Relaxed surfaces of ScAlNi (Cmcm)

Miller indices refer to the conventional cell with roughly a = 5.1 Å, b = 8.7 Å, c = 8.2 Å. A slab's termination, or an adsorbate's site, needn't be the most stable one. Unless it was free, the lattice is the bulk crystal's, which may come from another functional.

A (010) slab (12 Al, 12 Ni and 12 Sc atoms), relaxed in r2SCAN:
36
Lattice="5.1453 0 0 0 8.2588 0 0 0 26.7509" pbc="T T F"
Al 0 2.065 7.371
Sc 2.573 0.418 7.623
Sc 2.573 3.711 7.623
Ni 1.343 6.194 8.598
Ni 3.803 6.194 8.598
Al 0 0.001 9.005
Al 0 4.128 9.005
Ni 1.305 2.065 9.624
Ni 3.84 2.065 9.624
Sc 2.573 4.668 10.433
Sc 2.573 7.72 10.433
Al 0 6.194 10.707
Al 2.573 2.065 11.745
Sc 0 0.559 11.96
Sc 0 3.57 11.96
Ni 1.289 6.194 12.735
Ni 3.856 6.194 12.735
Al 2.573 0 13.375
Al 2.573 4.129 13.375
Ni 1.289 2.065 14.016
Ni 3.856 2.065 14.016
Sc 0 4.689 14.791
Sc 0 7.7 14.791
Al 2.573 6.194 15.005
Al 0 2.065 16.044
Sc 2.573 0.539 16.318
Sc 2.573 3.591 16.318
Ni 1.305 6.194 17.127
Ni 3.84 6.194 17.127
Al 0 4.13 17.746
Al 0 8.258 17.746
Ni 1.343 2.065 18.152
Ni 3.803 2.065 18.152
Sc 2.573 4.548 19.128
Sc 2.573 7.841 19.128
Al 0 6.194 19.38

A (001) slab (16 Al, 16 Ni and 16 Sc atoms), relaxed in r2SCAN:
48
Lattice="5.1453 0 0 0 8.6685 0 0 0 31.4176" pbc="T T F"
Sc 0 4.37 7.82
Sc 2.573 0.456 7.929
Al 0 7.397 7.851
Al 2.573 5.854 9.175
Al 0 1.483 9.254
Ni 1.34 3.571 9.64
Ni 3.805 3.571 9.64
Ni 1.328 7.989 9.79
Ni 3.817 7.989 9.79
Sc 0 5.785 10.77
Sc 2.573 1.443 10.922
Al 2.573 4.434 11.591
Al 0 0.09 11.679
Sc 0 3.009 12.058
Sc 2.573 7.258 12.15
Al 2.573 2.738 13.611
Ni 1.279 5.002 13.637
Ni 3.866 5.002 13.637
Al 0 7.051 13.637
Ni 1.294 0.68 13.702
Ni 3.851 0.68 13.702
Sc 0 2.901 15.114
Sc 2.573 7.288 15.156
Al 2.573 4.349 15.679
Al 0 8.654 15.739
Sc 2.573 1.434 16.304
Sc 0 5.715 16.262
Ni 1.279 3.654 17.716
Ni 3.867 3.654 17.716
Al 0 1.596 17.807
Al 2.573 5.952 17.781
Ni 1.293 8 17.78
Ni 3.852 8 17.78
Sc 0 5.745 19.268
Sc 2.573 1.325 19.36
Al 2.573 4.244 19.739
Al 0 8.568 19.826
Sc 0 2.892 20.496
Sc 2.573 7.218 20.648
Ni 1.244 5.013 21.628
Ni 3.901 5.013 21.628
Ni 1.232 0.763 21.777
Ni 3.913 0.763 21.777
Al 2.573 2.852 22.164
Al 0 7.149 22.242
Sc 0 3.878 23.488
Al 2.573 5.606 23.567
Sc 2.573 8.633 23.597

A (110) slab (12 Al, 12 Ni and 12 Sc atoms), relaxed in r2SCAN:
36
Lattice="5.0403 0 0 0 8.2588 0 0 0 26.7368" pbc="T T F"
Sc 2.575 4.64 7.45
Sc 2.575 7.748 7.45
Ni 4.795 6.194 7.648
Al 1.279 2.065 8.106
Ni 3.655 2.065 8.405
Al 5.036 0.011 8.917
Al 5.036 4.118 8.917
Ni 1.247 6.194 9.656
Al 3.642 6.194 9.763
Sc 2.51 0.549 10.408
Ni 0.09 2.065 10.428
Sc 2.51 3.58 10.408
Sc 0.107 4.677 11.864
Ni 2.548 6.194 11.915
Sc 0.107 7.711 11.864
Ni 1.384 2.065 12.625
Al 3.987 2.065 12.562
Al 2.626 0 13.368
Al 2.626 4.129 13.368
Ni 3.868 6.194 14.111
Al 1.266 6.194 14.175
Ni 2.705 2.065 14.821
Sc 0.105 0.548 14.872
Sc 0.105 3.582 14.872
Sc 2.742 4.678 16.329
Ni 0.123 6.194 16.309
Sc 2.742 7.71 16.329
Al 1.611 2.065 16.974
Ni 4.006 2.065 17.081
Al 0.216 4.141 17.82
Al 0.216 8.247 17.82
Ni 1.598 6.194 18.332
Al 3.974 6.194 18.631
Ni 0.457 2.065 19.088
Sc 2.678 0.511 19.286
Sc 2.678 3.618 19.286

A (112) slab (16 Al, 16 Ni and 16 Sc atoms), relaxed in r2SCAN:
48
Lattice="5.0403 0 0 -0.2123 12.1044 0 0 0 26.7953" pbc="T T F"
Sc 2.648 1.056 7.72
Al 3.454 10.132 7.883
Sc -0.012 7.676 8.239
Ni 0.987 10.225 8.196
Ni 2.485 3.687 8.758
Al 2.521 6.09 8.763
Al 0.009 0.04 8.921
Sc -0.077 4.485 9.331
Ni 2.387 8.528 9.38
Ni 3.78 1.924 9.916
Al 1.309 1.976 9.933
Sc 2.316 11.4 10.256
Sc -0.109 9.594 10.49
Al 1.063 6.842 10.843
Ni 3.682 6.923 10.874
Sc 2.54 4.342 11.261
Ni 0.086 0.365 11.439
Al 0.004 2.871 11.919
Al 2.424 8.851 11.873
Ni -0.059 5.332 12.408
Sc 2.54 1.36 12.517
Al 3.775 10.85 12.838
Ni 1.171 10.799 12.874
Sc -0.093 8.127 13.289
Sc 2.507 6.378 13.506
Ni 1.243 3.706 13.921
Al 3.679 3.655 13.957
Sc 0.086 1.041 14.278
Ni 2.473 9.173 14.387
Al -0.01 5.654 14.922
Al 2.41 11.633 14.876
Ni 2.54 2.035 15.356
Sc -0.126 10.163 15.534
Ni 3.772 7.581 15.922
Al 1.351 7.663 15.952
Sc 2.523 4.911 16.305
Sc 0.098 3.105 16.539
Al 1.318 0.424 16.863
Ni 3.887 0.477 16.88
Ni 0.027 5.976 17.415
Sc 2.491 10.02 17.464
Al 2.618 2.361 17.874
Al -0.107 8.414 18.033
Ni -0.072 10.818 18.037
Ni 1.427 4.28 18.599
Sc 2.426 6.828 18.556
Al 4.001 4.372 18.912
Sc -0.022 1.344 19.075

A (011) slab (16 Al, 16 Ni and 16 Sc atoms), relaxed in r2SCAN:
48
Lattice="5.1453 0 0 0 11.9729 0 0 0 26.6036" pbc="T T F"
Sc 0 0.939 7.627
Sc 2.573 7.785 8.254
Ni 1.303 10.533 8.265
Ni 3.842 10.533 8.265
Al 0 3.633 8.381
Al 0 6.206 8.746
Al 2.573 0.503 8.826
Al 0 8.764 9.169
Sc 2.573 4.677 9.332
Ni 1.261 2.239 9.908
Ni 3.884 2.239 9.908
Sc 0 11.587 10.271
Sc 2.573 9.773 10.436
Ni 1.294 7.197 10.686
Ni 3.852 7.197 10.686
Sc 0 4.588 11.183
Al 2.573 0.579 11.457
Al 0 9.058 11.825
Al 2.573 3.162 11.856
Al 2.573 5.752 12.164
Sc 0 1.816 12.363
Ni 1.293 10.993 12.847
Ni 3.852 10.993 12.847
Sc 2.573 8.511 13.171
Sc 0 6.6 13.433
Ni 1.28 4.118 13.757
Ni 3.866 4.118 13.757
Sc 2.573 1.322 14.241
Al 0 9.359 14.439
Al 0 11.949 14.747
Al 2.573 6.053 14.778
Al 0 2.559 15.147
Sc 2.573 10.523 15.42
Ni 1.279 7.914 15.918
Ni 3.866 7.914 15.918
Sc 0 5.338 16.168
Sc 2.573 3.524 16.332
Ni 1.312 0.899 16.695
Ni 3.834 0.899 16.695
Sc 0 10.434 17.271
Al 2.573 6.347 17.435
Al 0 2.635 17.777
Al 2.573 8.905 17.858
Al 2.573 11.478 18.223
Ni 1.27 4.578 18.339
Ni 3.876 4.578 18.339
Sc 0 7.326 18.35
Sc 2.573 2.199 18.976
